Relaxed surfaces of NiMo3SiGe3 (R3)

Miller indices refer to the conventional cell with roughly a = 6.9 Å, c = 8.4 Å. A slab's termination, or an adsorbate's site, needn't be the most stable one. Unless it was free, the lattice is the bulk crystal's, which may come from another functional.

A (10-11) slab (6 Ge, 6 Mo, 2 Ni and 2 Si atoms), relaxed in RPBE with the first 8 atoms held:
16
Lattice="4.9376 0 0 -0.0685 4.9371 0 0 0 23.1109" pbc="T T F"
Ge 1.532 2.987 6.129
Ni 0.599 0.548 6.439
Ge 3.146 0.717 6.858
Mo 4.071 3.151 7.254
Mo 1.72 4.197 8.528
Ge 0.654 1.58 8.64
Mo 3.051 1.763 9.634
Si 4.091 4.148 9.6
Ni 0.545 0.607 10.929
Ge 1.513 3.166 11.052
Ge 3.099 0.605 11.939
Mo 4.124 2.993 12.21
Mo 1.539 4.147 13.449
Ge 0.718 1.596 14.004
Mo 3.162 2.068 14.278
Si 3.943 4.504 14.425

A (10-11) slab (6 Ge, 6 Mo, 2 Ni and 2 Si atoms), relaxed in RPBE with the first 8 atoms held:
16
Lattice="4.9376 0 0 -0.0685 4.9371 0 0 0 23.1109" pbc="T T F"
Si 3.948 4.531 6.203
Mo 3.146 2.101 6.357
Ge 0.703 1.636 6.643
Mo 1.541 4.181 7.168
Mo 4.105 3.04 8.459
Ge 3.146 0.629 8.656
Ni 0.56 0.568 9.634
Ge 1.502 3.167 9.56
Mo 3.047 1.757 10.962
Si 4.077 4.18 11.045
Ge 0.645 1.658 11.951
Mo 1.725 4.198 12.104
Mo 4.057 3.176 13.384
Ge 3.131 0.746 13.759
Ni 0.586 0.573 14.144
Ge 1.522 3.001 14.506

A (10-11) slab with H added as an adsorbate (12 Ge, 1 H, 12 Mo, 4 Ni and 4 Si atoms), relaxed in RPBE with the first 16 atoms held:
33
Lattice="4.869 4.9371 0 -5.0061 4.9371 0 0 0 23.1109" pbc="T T F"
Si -0.989 4.531 6.203
Si 3.948 4.531 6.203
Mo -1.791 2.101 6.357
Mo -1.86 7.039 6.357
Ge 0.703 1.636 6.643
Ge 0.634 6.573 6.643
Mo -3.397 4.181 7.168
Mo 1.541 4.181 7.168
Mo -0.833 3.04 8.459
Mo -0.901 7.977 8.459
Ge -1.86 5.566 8.656
Ge 3.077 5.566 8.656
Ni 0.56 0.568 9.634
Ge 1.502 3.167 9.56
Ni 0.492 5.505 9.634
Ge 1.434 8.104 9.56
Si -0.852 4.179 11.027
Mo -1.975 6.701 10.973
Mo 2.972 6.689 10.961
Si 4.075 4.159 11.075
Ge 0.619 1.661 11.931
Ge 0.55 6.596 11.95
Mo -3.177 4.167 12.142
Mo 1.705 4.214 12.103
Mo -0.976 3.219 13.371
Mo -0.92 8.126 13.457
Ge 3.055 5.708 13.703
Ge -1.904 5.727 13.767
Ni 0.598 0.637 14.142
Ni 0.486 5.49 14.149
Ge 1.482 2.98 14.458
Ge 1.457 7.929 14.566
H 3.267 3.382 15.096

A (10-11) slab with H added as an adsorbate (12 Ge, 1 H, 12 Mo, 4 Ni and 4 Si atoms), relaxed in RPBE with the first 16 atoms held:
33
Lattice="4.869 4.9371 0 -5.0061 4.9371 0 0 0 23.1109" pbc="T T F"
Ge 1.532 2.987 6.129
Ge 1.463 7.924 6.129
Ni -4.407 5.485 6.439
Ni 0.531 5.485 6.439
Ge -1.86 5.654 6.858
Ge 3.078 5.654 6.858
Mo -0.867 3.151 7.254
Mo -0.935 8.089 7.254
Mo -3.217 4.197 8.528
Mo 1.72 4.197 8.528
Ge 0.654 1.58 8.64
Ge 0.585 6.517 8.64
Si -0.847 4.148 9.6
Si 4.091 4.148 9.6
Mo -1.955 6.7 9.634
Mo 2.983 6.7 9.634
Ni 0.565 0.596 10.922
Ge 1.482 3.158 11.041
Ni 0.452 5.54 10.955
Ge 1.453 8.093 11.062
Ge -1.959 5.549 11.931
Ge 3.098 5.514 11.91
Mo -0.896 7.928 12.182
Mo -0.813 2.984 12.272
Mo 1.589 4.156 13.424
Mo -3.416 4.147 13.465
Ge 0.649 6.503 13.803
Ge 0.708 1.623 14.11
Mo -1.811 1.994 14.317
Mo -1.835 6.989 14.3
Si -0.989 4.46 14.403
Si 3.964 4.476 14.444
H -0.944 3.128 15.506

A (10-11) slab with N added as an adsorbate (12 Ge, 12 Mo, 1 N, 4 Ni and 4 Si atoms), relaxed in RPBE with the first 16 atoms held:
33
Lattice="4.869 4.9371 0 -5.0061 4.9371 0 0 0 23.1109" pbc="T T F"
Ge 1.532 2.987 6.129
Ge 1.463 7.924 6.129
Ni -4.407 5.485 6.439
Ni 0.531 5.485 6.439
Ge -1.86 5.654 6.858
Ge 3.078 5.654 6.858
Mo -0.867 3.151 7.254
Mo -0.935 8.089 7.254
Mo -3.217 4.197 8.528
Mo 1.72 4.197 8.528
Ge 0.654 1.58 8.64
Ge 0.585 6.517 8.64
Si -0.847 4.148 9.6
Si 4.091 4.148 9.6
Mo -1.955 6.7 9.634
Mo 2.983 6.7 9.634
Ni 0.498 5.544 10.933
Ni 0.515 0.594 10.975
Ge 1.502 3.188 11.036
Ge 1.435 8.083 11.054
Ge -1.873 5.521 11.906
Ge 3.025 5.603 11.988
Mo -0.807 3.042 12.207
Mo -0.899 7.904 12.243
Mo -3.378 4.149 13.391
Mo 1.564 4.142 13.45
Ge 0.664 1.568 13.737
Ge 0.626 6.531 14.068
Mo -1.898 6.962 14.267
Si -0.973 4.43 14.509
Si 3.94 4.435 14.481
Mo -1.808 1.982 14.559
N -1.21 3.161 15.783

A (10-11) slab with N added as an adsorbate (12 Ge, 12 Mo, 1 N, 4 Ni and 4 Si atoms), relaxed in RPBE with the first 16 atoms held:
33
Lattice="4.869 4.9371 0 -5.0061 4.9371 0 0 0 23.1109" pbc="T T F"
Ge 1.532 2.987 6.129
Ge 1.463 7.924 6.129
Ni -4.407 5.485 6.439
Ni 0.531 5.485 6.439
Ge -1.86 5.654 6.858
Ge 3.078 5.654 6.858
Mo -0.867 3.151 7.254
Mo -0.935 8.089 7.254
Mo -3.217 4.197 8.528
Mo 1.72 4.197 8.528
Ge 0.654 1.58 8.64
Ge 0.585 6.517 8.64
Si -0.847 4.148 9.6
Si 4.091 4.148 9.6
Mo -1.955 6.7 9.634
Mo 2.983 6.7 9.634
Ni 0.558 0.603 10.969
Ni 0.505 5.503 10.959
Ge 1.411 8.102 11.036
Ge 1.523 3.148 11.09
Ge -1.846 5.502 11.911
Ge 2.999 5.484 11.889
Mo -0.846 2.978 12.143
Mo -0.879 7.903 12.166
Mo -3.307 4.064 13.495
Ge 0.734 1.496 13.573
Mo 1.644 4.086 13.577
Ge 0.602 6.445 13.769
Mo -1.782 1.998 14.236
Si 4.093 4.404 14.409
Mo -1.925 6.78 14.387
Si -0.938 4.384 14.534
N 2.821 3.488 15.331

A (10-11) slab with N added as an adsorbate (12 Ge, 12 Mo, 1 N, 4 Ni and 4 Si atoms), relaxed in RPBE with the first 16 atoms held:
33
Lattice="4.869 4.9371 0 -5.0061 4.9371 0 0 0 23.1109" pbc="T T F"
Ge 1.532 2.987 6.129
Ge 1.463 7.924 6.129
Ni -4.407 5.485 6.439
Ni 0.531 5.485 6.439
Ge -1.86 5.654 6.858
Ge 3.078 5.654 6.858
Mo -0.867 3.151 7.254
Mo -0.935 8.089 7.254
Mo -3.217 4.197 8.528
Mo 1.72 4.197 8.528
Ge 0.654 1.58 8.64
Ge 0.585 6.517 8.64
Si -0.847 4.148 9.6
Si 4.091 4.148 9.6
Mo -1.955 6.7 9.634
Mo 2.983 6.7 9.634
Ni 0.56 0.62 10.926
Ni 0.448 5.516 10.948
Ge 1.453 8.148 11.042
Ge 1.5 3.122 11.077
Ge 3.048 5.517 11.906
Ge -1.91 5.566 12.006
Mo -0.867 7.96 12.092
Mo -0.823 2.976 12.251
Mo 1.533 4.145 13.415
Mo -3.409 4.129 13.483
Ge 0.52 6.481 13.713
Ge 0.643 1.657 14.234
Mo -1.881 2.008 14.249
Si 3.921 4.43 14.268
Si -1.024 4.408 14.506
Mo -1.904 6.831 14.794
N -1.573 7.064 16.416

A (11-20) slab (18 Ge, 18 Mo, 6 Ni and 6 Si atoms), relaxed in RPBE with the first 18 atoms held:
48
Lattice="4.9376 0 0 -0.2741 13.8656 0 0 0 25.1266" pbc="T T F"
Ge 3.214 1.648 10.806
Ge 3.077 8.581 10.806
Ge 0.654 3.421 11.316
Ge 0.517 10.354 11.316
Mo 3.051 4.258 11.884
Ge 1.502 6.252 11.879
Mo 2.914 11.19 11.884
Ge 1.365 13.185 11.879
Mo 4.242 0.014 12.742
Mo 4.105 6.947 12.742
Mo 1.789 1.713 12.889
Mo 1.652 8.646 12.889
Si 4.159 2.442 13.677
Ni 0.56 4.375 13.677
Si 4.022 9.374 13.677
Ni 0.423 11.307 13.677
Ge 3.146 5.114 14.321
Ge 3.009 12.047 14.321
Ge 3.622 5.335 7.529
Ge 0.632 0.305 7.786
Ge 0.356 7.685 7.764
Ge 1.588 9.953 8.294
Ge 1.658 2.75 8.415
Mo 3.114 0.568 8.54
Mo 2.824 7.641 8.458
Mo 4.131 3.486 9.219
Mo 1.662 5.211 9.346
Mo 3.974 10.5 9.257
Mo 1.643 12.212 9.418
Si 4.05 5.918 10.144
Ni 0.467 7.826 10.243
Si 4.057 12.833 10.197
Ni 0.637 0.966 10.252
Ge 0.587 13.818 14.679
Ge 0.632 6.782 14.768
Mo 2.995 7.747 15.27
Mo 3.207 0.823 15.557
Ge 1.348 9.736 15.559
Mo 4.3 3.345 16.097
Mo 3.862 10.113 16.285
Mo 1.638 12.202 16.389
Ge 1.831 2.81 16.561
Mo 2.013 5.406 16.56
Ni 0.549 0.832 16.78
Ni 0.569 7.827 16.935
Si 4.071 12.666 16.993
Si 4.428 5.784 17.1
Ge 3.11 7.901 17.944

A (11-20) slab (18 Ge, 18 Mo, 6 Ni and 6 Si atoms), relaxed in RPBE with the first 23 atoms held:
48
Lattice="4.9376 0 0 -0.2741 13.8656 0 0 0 25.1266" pbc="T T F"
Ge 3.622 5.335 6.279
Ge 0.632 0.305 6.536
Ge 0.356 7.685 6.514
Ge 1.588 9.953 7.044
Ge 1.658 2.75 7.165
Mo 2.824 7.641 7.208
Mo 3.114 0.568 7.29
Mo 4.131 3.486 7.969
Mo 3.974 10.5 8.007
Mo 1.662 5.211 8.096
Mo 1.643 12.212 8.168
Si 4.05 5.918 8.894
Si 4.057 12.833 8.947
Ni 0.637 0.966 9.002
Ni 0.467 7.826 8.993
Ge 3.214 1.648 9.556
Ge 3.077 8.581 9.556
Ge 0.654 3.421 10.066
Ge 0.517 10.354 10.066
Mo 3.051 4.258 10.634
Ge 1.502 6.252 10.629
Mo 2.914 11.19 10.634
Ge 1.365 13.185 10.629
Mo 4.081 6.91 11.489
Mo 3.931 13.856 11.514
Mo 1.86 1.731 11.684
Mo 1.675 8.644 11.683
Ni 0.583 4.373 12.4
Si 4.069 9.412 12.371
Si 4.2 2.437 12.489
Ni 0.507 11.27 12.517
Ge 3.103 4.972 13.084
Ge 3.088 11.968 13.116
Ge 0.609 13.793 13.409
Ge 0.635 6.739 13.501
Mo 3.011 7.72 13.951
Mo 3.212 0.785 14.343
Ge 1.438 9.732 14.41
Mo 4.323 3.332 14.891
Mo 3.954 10.114 14.996
Mo 1.672 12.238 15.16
Mo 2.016 5.407 15.322
Ge 1.855 2.792 15.355
Ni 0.57 0.811 15.52
Ni 0.556 7.805 15.655
Si 4.435 5.761 15.847
Si 4.109 12.639 15.769
Ge 3.09 7.878 16.639

A (11-20) slab (18 Ge, 18 Mo, 6 Ni and 6 Si atoms), relaxed in RPBE with the first 25 atoms held:
48
Lattice="4.9376 0 0 -0.2741 13.8656 0 0 0 25.1266" pbc="T T F"
Ge 3.11 7.901 5.932
Si 4.428 5.784 6.776
Ni 0.569 7.827 6.942
Si 4.071 12.666 6.883
Ni 0.549 0.832 7.097
Ge 1.831 2.81 7.315
Mo 2.013 5.406 7.316
Mo 1.638 12.202 7.488
Mo 3.862 10.113 7.591
Mo 4.3 3.345 7.78
Mo 3.207 0.823 8.319
Ge 1.348 9.736 8.318
Mo 2.995 7.747 8.606
Ge 0.632 6.782 9.109
Ge 0.587 13.818 9.197
Ge 3.146 5.114 9.556
Ge 3.009 12.047 9.556
Si 4.159 2.442 10.2
Ni 0.56 4.375 10.2
Si 4.022 9.374 10.2
Ni 0.423 11.307 10.2
Mo 1.789 1.713 10.987
Mo 1.652 8.646 10.987
Mo 4.242 0.014 11.134
Mo 4.105 6.947 11.134
Mo 3.055 4.278 12.047
Ge 1.5 6.247 12.023
Mo 2.961 11.198 12.022
Ge 1.377 13.184 11.999
Ge 0.665 3.419 12.576
Ge 0.575 10.339 12.611
Ge 3.194 1.654 13.045
Ge 3.068 8.584 13.081
Ni 0.632 0.982 13.62
Ni 0.471 7.84 13.644
Si 4.076 12.847 13.701
Si 4.058 5.938 13.759
Mo 1.662 12.238 14.478
Mo 1.664 5.221 14.557
Mo 3.983 10.506 14.623
Mo 4.113 3.489 14.658
Mo 3.12 0.604 15.33
Mo 2.83 7.66 15.434
Ge 1.643 2.761 15.477
Ge 1.601 9.98 15.61
Ge 0.634 0.326 16.091
Ge 0.363 7.707 16.128
Ge 3.64 5.348 16.357

A (11-20) slab with H added as an adsorbate (36 Ge, 1 H, 36 Mo, 12 Ni and 12 Si atoms), relaxed in RPBE with the first 46 atoms held:
97
Lattice="9.8751 0 0 -0.2741 13.8656 0 0 0 25.1266" pbc="T T F"
Ge 3.622 5.335 6.279
Ge 8.56 5.335 6.279
Ge 0.632 0.305 6.536
Ge 5.569 0.305 6.536
Ge 0.356 7.685 6.514
Ge 5.294 7.685 6.514
Ge 1.588 9.953 7.044
Ge 6.526 9.953 7.044
Ge 1.658 2.75 7.165
Ge 6.596 2.75 7.165
Mo 2.824 7.641 7.208
Mo 7.761 7.641 7.208
Mo 3.114 0.568 7.29
Mo 8.051 0.568 7.29
Mo 4.131 3.486 7.969
Mo 9.069 3.486 7.969
Mo 3.974 10.5 8.007
Mo 8.911 10.5 8.007
Mo 1.662 5.211 8.096
Mo 6.599 5.211 8.096
Mo 1.643 12.212 8.168
Mo 6.58 12.212 8.168
Si 4.05 5.918 8.894
Si 8.987 5.918 8.894
Si 4.057 12.833 8.947
Si 8.994 12.833 8.947
Ni 0.637 0.966 9.002
Ni 5.575 0.966 9.002
Ni 0.467 7.826 8.993
Ni 5.404 7.826 8.993
Ge 3.214 1.648 9.556
Ge 8.152 1.648 9.556
Ge 3.077 8.581 9.556
Ge 8.015 8.581 9.556
Ge 0.654 3.421 10.066
Ge 5.591 3.421 10.066
Ge 0.517 10.354 10.066
Ge 5.454 10.354 10.066
Mo 3.051 4.258 10.634
Mo 7.989 4.258 10.634
Ge 1.502 6.252 10.629
Ge 6.44 6.252 10.629
Mo 2.914 11.19 10.634
Mo 7.852 11.19 10.634
Ge 1.365 13.185 10.629
Ge 6.303 13.185 10.629
Mo 4.084 6.914 11.481
Mo 9.018 6.911 11.48
Mo 3.929 13.862 11.523
Mo 8.868 13.856 11.511
Mo 1.872 1.726 11.693
Mo 6.796 1.733 11.684
Mo 1.676 8.642 11.684
Mo 6.613 8.644 11.682
Ni 0.586 4.373 12.415
Ni 5.525 4.38 12.395
Si 4.067 9.412 12.372
Si 9.001 9.414 12.37
Si 4.204 2.447 12.512
Si 9.136 2.439 12.475
Ni 0.509 11.265 12.521
Ni 5.447 11.269 12.517
Ge 3.122 4.984 13.077
Ge 8.031 4.989 13.076
Ge 3.087 11.96 13.116
Ge 8.024 11.972 13.112
Ge 0.613 13.781 13.4
Ge 5.544 13.79 13.412
Ge 5.569 6.749 13.498
Ge 0.623 6.753 13.496
Mo 3.006 7.716 13.952
Mo 7.948 7.723 13.957
Mo 3.206 0.777 14.341
Mo 8.149 0.796 14.342
Ge 1.452 9.734 14.426
Ge 6.39 9.73 14.425
Mo 4.313 3.341 14.925
Mo 9.24 3.36 14.87
Mo 3.968 10.103 14.99
Mo 8.905 10.138 14.977
Ge 1.808 2.811 15.218
Mo 1.659 12.24 15.16
Mo 6.613 12.235 15.16
Ge 6.795 2.794 15.316
Mo 2.009 5.418 15.297
Mo 6.942 5.402 15.317
Ni 0.558 0.816 15.502
Ni 5.579 0.776 15.555
Ni 0.541 7.816 15.655
Ni 5.491 7.805 15.655
Si 4.111 12.612 15.748
Si 9.041 12.646 15.78
H 4.208 1.638 15.853
Si 4.423 5.773 15.864
Si 9.361 5.774 15.853
Ge 3.083 7.886 16.649
Ge 8.005 7.87 16.655

A (11-20) slab with H added as an adsorbate (36 Ge, 1 H, 36 Mo, 12 Ni and 12 Si atoms), relaxed in RPBE with the first 46 atoms held:
97
Lattice="9.8751 0 0 -0.2741 13.8656 0 0 0 25.1266" pbc="T T F"
Ge 3.622 5.335 6.279
Ge 8.56 5.335 6.279
Ge 0.632 0.305 6.536
Ge 5.569 0.305 6.536
Ge 0.356 7.685 6.514
Ge 5.294 7.685 6.514
Ge 1.588 9.953 7.044
Ge 6.526 9.953 7.044
Ge 1.658 2.75 7.165
Ge 6.596 2.75 7.165
Mo 2.824 7.641 7.208
Mo 7.761 7.641 7.208
Mo 3.114 0.568 7.29
Mo 8.051 0.568 7.29
Mo 4.131 3.486 7.969
Mo 9.069 3.486 7.969
Mo 3.974 10.5 8.007
Mo 8.911 10.5 8.007
Mo 1.662 5.211 8.096
Mo 6.599 5.211 8.096
Mo 1.643 12.212 8.168
Mo 6.58 12.212 8.168
Si 4.05 5.918 8.894
Si 8.987 5.918 8.894
Si 4.057 12.833 8.947
Si 8.994 12.833 8.947
Ni 0.637 0.966 9.002
Ni 5.575 0.966 9.002
Ni 0.467 7.826 8.993
Ni 5.404 7.826 8.993
Ge 3.214 1.648 9.556
Ge 8.152 1.648 9.556
Ge 3.077 8.581 9.556
Ge 8.015 8.581 9.556
Ge 0.654 3.421 10.066
Ge 5.591 3.421 10.066
Ge 0.517 10.354 10.066
Ge 5.454 10.354 10.066
Mo 3.051 4.258 10.634
Mo 7.989 4.258 10.634
Ge 1.502 6.252 10.629
Ge 6.44 6.252 10.629
Mo 2.914 11.19 10.634
Mo 7.852 11.19 10.634
Ge 1.365 13.185 10.629
Ge 6.303 13.185 10.629
Mo 4.076 6.907 11.485
Mo 9.018 6.914 11.485
Mo 3.932 13.861 11.51
Mo 8.879 13.859 11.511
Mo 1.867 1.734 11.685
Mo 6.796 1.737 11.681
Mo 1.66 8.649 11.663
Mo 6.629 8.644 11.697
Ni 0.586 4.375 12.412
Ni 5.517 4.382 12.414
Si 4.07 9.402 12.36
Si 9.004 9.39 12.404
Si 4.202 2.44 12.492
Si 9.137 2.441 12.487
Ni 0.464 11.289 12.476
Ni 5.447 11.259 12.525
Ge 3.099 4.971 13.091
Ge 8.045 4.984 13.077
Ge 3.116 11.983 13.119
Ge 8.01 12.004 13.102
Ge 0.611 13.796 13.408
Ge 5.543 13.803 13.411
Ge 5.578 6.75 13.495
Ge 0.612 6.761 13.506
Mo 3.007 7.716 13.946
Mo 7.96 7.717 14.027
Ge 1.447 9.766 14.234
Mo 3.206 0.792 14.348
Mo 8.155 0.774 14.333
Ge 6.402 9.721 14.468
Mo 4.311 3.329 14.895
Mo 9.249 3.342 14.886
Mo 3.953 10.087 14.992
Mo 8.936 10.114 15.06
Mo 1.683 12.241 15.148
Mo 6.62 12.231 15.153
Ge 6.784 2.765 15.326
Mo 1.985 5.442 15.32
Mo 6.919 5.36 15.293
Ge 1.842 2.812 15.354
Ni 0.57 0.821 15.518
Ni 5.496 0.795 15.524
Ni 5.457 7.791 15.655
Ni 0.544 7.857 15.689
Si 4.41 5.755 15.829
Si 9.32 5.809 15.836
Si 4.112 12.621 15.776
Si 9.054 12.646 15.768
H 0.107 9.352 16.35
Ge 3.061 7.874 16.62
Ge 7.785 7.711 16.8

A (11-20) slab with H added as an adsorbate (36 Ge, 1 H, 36 Mo, 12 Ni and 12 Si atoms), relaxed in RPBE with the first 46 atoms held:
97
Lattice="9.8751 0 0 -0.2741 13.8656 0 0 0 25.1266" pbc="T T F"
Ge 3.622 5.335 6.279
Ge 8.56 5.335 6.279
Ge 0.632 0.305 6.536
Ge 5.569 0.305 6.536
Ge 0.356 7.685 6.514
Ge 5.294 7.685 6.514
Ge 1.588 9.953 7.044
Ge 6.526 9.953 7.044
Ge 1.658 2.75 7.165
Ge 6.596 2.75 7.165
Mo 2.824 7.641 7.208
Mo 7.761 7.641 7.208
Mo 3.114 0.568 7.29
Mo 8.051 0.568 7.29
Mo 4.131 3.486 7.969
Mo 9.069 3.486 7.969
Mo 3.974 10.5 8.007
Mo 8.911 10.5 8.007
Mo 1.662 5.211 8.096
Mo 6.599 5.211 8.096
Mo 1.643 12.212 8.168
Mo 6.58 12.212 8.168
Si 4.05 5.918 8.894
Si 8.987 5.918 8.894
Si 4.057 12.833 8.947
Si 8.994 12.833 8.947
Ni 0.637 0.966 9.002
Ni 5.575 0.966 9.002
Ni 0.467 7.826 8.993
Ni 5.404 7.826 8.993
Ge 3.214 1.648 9.556
Ge 8.152 1.648 9.556
Ge 3.077 8.581 9.556
Ge 8.015 8.581 9.556
Ge 0.654 3.421 10.066
Ge 5.591 3.421 10.066
Ge 0.517 10.354 10.066
Ge 5.454 10.354 10.066
Mo 3.051 4.258 10.634
Mo 7.989 4.258 10.634
Ge 1.502 6.252 10.629
Ge 6.44 6.252 10.629
Mo 2.914 11.19 10.634
Mo 7.852 11.19 10.634
Ge 1.365 13.185 10.629
Ge 6.303 13.185 10.629
Mo 4.081 6.911 11.489
Mo 9.018 6.911 11.484
Mo 3.935 13.86 11.507
Mo 8.883 13.862 11.534
Mo 1.849 1.716 11.698
Mo 6.803 1.731 11.681
Mo 1.668 8.644 11.68
Mo 6.613 8.644 11.683
Si 4.207 2.471 12.432
Ni 0.576 4.374 12.397
Ni 5.527 4.393 12.397
Si 4.069 9.414 12.354
Si 9.001 9.416 12.374
Si 9.132 2.437 12.505
Ni 0.496 11.277 12.465
Ni 5.435 11.281 12.542
Ge 3.101 4.975 13.082
Ge 8.041 4.98 13.087
Ge 3.057 11.982 13.106
Ge 8.012 11.969 13.108
Ge 0.63 13.747 13.445
Ge 5.541 13.805 13.413
Ge 0.629 6.743 13.497
Ge 5.578 6.751 13.5
Mo 3.016 7.721 13.949
Mo 7.951 7.736 13.969
Mo 3.24 0.867 14.242
Mo 8.149 0.756 14.35
Ge 1.437 9.726 14.386
Ge 6.387 9.742 14.45
Mo 4.327 3.304 14.867
Mo 9.271 3.345 14.899
Mo 3.956 10.127 14.95
Mo 8.897 10.131 14.989
Mo 1.709 12.191 15.245
Mo 6.636 12.257 15.186
Mo 2.021 5.413 15.314
Mo 6.945 5.405 15.322
Ge 1.862 2.804 15.369
Ge 6.81 2.788 15.367
Ni 0.564 0.834 15.517
Ni 5.493 0.827 15.531
Ni 5.472 7.814 15.646
Ni 0.561 7.813 15.652
Si 9.368 5.772 15.834
Si 9.066 12.647 15.798
Si 4.089 12.678 15.764
Si 4.435 5.755 15.85
Ge 3.071 7.864 16.642
Ge 8.034 7.879 16.663
H 2.563 12.79 16.726

A (11-20) slab with N added as an adsorbate (36 Ge, 36 Mo, 1 N, 12 Ni and 12 Si atoms), relaxed in RPBE with the first 46 atoms held:
97
Lattice="9.8751 0 0 -0.2741 13.8656 0 0 0 25.1266" pbc="T T F"
Ge 3.622 5.335 6.279
Ge 8.56 5.335 6.279
Ge 0.632 0.305 6.536
Ge 5.569 0.305 6.536
Ge 0.356 7.685 6.514
Ge 5.294 7.685 6.514
Ge 1.588 9.953 7.044
Ge 6.526 9.953 7.044
Ge 1.658 2.75 7.165
Ge 6.596 2.75 7.165
Mo 2.824 7.641 7.208
Mo 7.761 7.641 7.208
Mo 3.114 0.568 7.29
Mo 8.051 0.568 7.29
Mo 4.131 3.486 7.969
Mo 9.069 3.486 7.969
Mo 3.974 10.5 8.007
Mo 8.911 10.5 8.007
Mo 1.662 5.211 8.096
Mo 6.599 5.211 8.096
Mo 1.643 12.212 8.168
Mo 6.58 12.212 8.168
Si 4.05 5.918 8.894
Si 8.987 5.918 8.894
Si 4.057 12.833 8.947
Si 8.994 12.833 8.947
Ni 0.637 0.966 9.002
Ni 5.575 0.966 9.002
Ni 0.467 7.826 8.993
Ni 5.404 7.826 8.993
Ge 3.214 1.648 9.556
Ge 8.152 1.648 9.556
Ge 3.077 8.581 9.556
Ge 8.015 8.581 9.556
Ge 0.654 3.421 10.066
Ge 5.591 3.421 10.066
Ge 0.517 10.354 10.066
Ge 5.454 10.354 10.066
Mo 3.051 4.258 10.634
Mo 7.989 4.258 10.634
Ge 1.502 6.252 10.629
Ge 6.44 6.252 10.629
Mo 2.914 11.19 10.634
Mo 7.852 11.19 10.634
Ge 1.365 13.185 10.629
Ge 6.303 13.185 10.629
Mo 4.075 6.915 11.496
Mo 9.014 6.9 11.479
Mo 3.937 13.853 11.507
Mo 8.874 13.855 11.508
Mo 1.858 1.74 11.684
Mo 6.796 1.73 11.682
Mo 1.713 8.656 11.704
Mo 6.61 8.653 11.676
Ni 0.575 4.381 12.415
Ni 5.522 4.369 12.416
Si 9.025 9.403 12.366
Si 4.205 2.435 12.461
Si 9.132 2.438 12.483
Si 4.068 9.372 12.46
Ni 0.535 11.259 12.536
Ni 5.43 11.27 12.468
Ge 3.103 4.996 13.071
Ge 8.046 4.967 13.093
Ge 3.071 11.993 13.093
Ge 8.064 11.984 13.128
Ge 0.611 13.797 13.407
Ge 5.552 13.78 13.405
Ge 5.579 6.742 13.471
Ge 0.655 6.763 13.478
Mo 7.957 7.711 13.944
Mo 3.023 7.718 14.156
Mo 3.227 0.764 14.313
Mo 8.147 0.806 14.341
Ge 6.46 9.771 14.281
Ge 1.483 9.747 14.439
Mo 4.315 3.311 14.86
Mo 9.254 3.324 14.891
Mo 8.932 10.122 15.001
Mo 4.095 10.248 15.025
Mo 6.594 12.24 15.154
Mo 1.703 12.27 15.171
Ge 1.848 2.738 15.292
Mo 1.958 5.302 15.269
Mo 6.893 5.434 15.306
Ge 6.789 2.818 15.363
Ni 0.562 0.788 15.524
Ni 5.534 0.84 15.513
Ni 0.452 7.81 15.626
Ni 5.455 7.835 15.634
Si 4.363 5.727 15.815
Si 9.318 5.761 15.797
Si 9.045 12.63 15.769
Si 4.128 12.727 15.814
N 3.739 8.636 15.975
Ge 7.952 7.865 16.652
Ge 2.452 7.434 17.009

A (11-20) slab with N added as an adsorbate (36 Ge, 36 Mo, 1 N, 12 Ni and 12 Si atoms), relaxed in RPBE with the first 46 atoms held:
97
Lattice="9.8751 0 0 -0.2741 13.8656 0 0 0 25.1266" pbc="T T F"
Ge 3.622 5.335 6.279
Ge 8.56 5.335 6.279
Ge 0.632 0.305 6.536
Ge 5.569 0.305 6.536
Ge 0.356 7.685 6.514
Ge 5.294 7.685 6.514
Ge 1.588 9.953 7.044
Ge 6.526 9.953 7.044
Ge 1.658 2.75 7.165
Ge 6.596 2.75 7.165
Mo 2.824 7.641 7.208
Mo 7.761 7.641 7.208
Mo 3.114 0.568 7.29
Mo 8.051 0.568 7.29
Mo 4.131 3.486 7.969
Mo 9.069 3.486 7.969
Mo 3.974 10.5 8.007
Mo 8.911 10.5 8.007
Mo 1.662 5.211 8.096
Mo 6.599 5.211 8.096
Mo 1.643 12.212 8.168
Mo 6.58 12.212 8.168
Si 4.05 5.918 8.894
Si 8.987 5.918 8.894
Si 4.057 12.833 8.947
Si 8.994 12.833 8.947
Ni 0.637 0.966 9.002
Ni 5.575 0.966 9.002
Ni 0.467 7.826 8.993
Ni 5.404 7.826 8.993
Ge 3.214 1.648 9.556
Ge 8.152 1.648 9.556
Ge 3.077 8.581 9.556
Ge 8.015 8.581 9.556
Ge 0.654 3.421 10.066
Ge 5.591 3.421 10.066
Ge 0.517 10.354 10.066
Ge 5.454 10.354 10.066
Mo 3.051 4.258 10.634
Mo 7.989 4.258 10.634
Ge 1.502 6.252 10.629
Ge 6.44 6.252 10.629
Mo 2.914 11.19 10.634
Mo 7.852 11.19 10.634
Ge 1.365 13.185 10.629
Ge 6.303 13.185 10.629
Mo 4.094 6.927 11.468
Mo 9.017 6.912 11.477
Mo 3.937 13.839 11.499
Mo 8.852 13.863 11.515
Mo 1.882 1.734 11.709
Mo 6.793 1.731 11.685
Mo 1.672 8.648 11.672
Mo 6.614 8.638 11.694
Ni 5.538 4.361 12.395
Si 4.051 9.412 12.363
Si 9.001 9.415 12.368
Si 4.227 2.42 12.523
Si 9.111 2.444 12.499
Ni 0.651 4.311 12.491
Ni 0.504 11.262 12.518
Ni 5.443 11.255 12.513
Ge 3.179 5.049 13.062
Ge 8.056 5.006 13.08
Ge 3.088 11.958 13.115
Ge 7.997 11.951 13.102
Ge 0.563 13.746 13.406
Ge 5.491 13.784 13.421
Ge 0.624 6.793 13.486
Ge 5.556 6.764 13.503
Mo 3.011 7.737 13.979
Mo 7.932 7.742 13.96
Mo 3.161 0.735 14.339
Mo 8.116 0.727 14.277
Ge 1.448 9.744 14.433
Ge 1.717 2.858 14.474
Ge 6.396 9.756 14.464
Mo 9.231 3.469 14.911
Ge 6.812 2.807 15.024
Mo 4.343 3.368 15.019
Mo 3.97 10.118 14.962
Mo 8.907 10.144 14.98
Mo 1.953 5.424 15.223
Mo 1.661 12.258 15.153
Mo 6.614 12.279 15.167
Mo 6.883 5.421 15.293
Ni 0.462 0.916 15.472
Ni 5.51 0.835 15.583
Ni 0.511 7.828 15.655
Ni 5.468 7.832 15.664
Si 4.12 12.562 15.804
Si 9.052 12.668 15.78
N 3.897 1.785 15.874
Si 4.351 5.84 15.902
Si 9.319 5.806 15.897
Ge 3.009 7.901 16.693
Ge 7.987 7.921 16.664
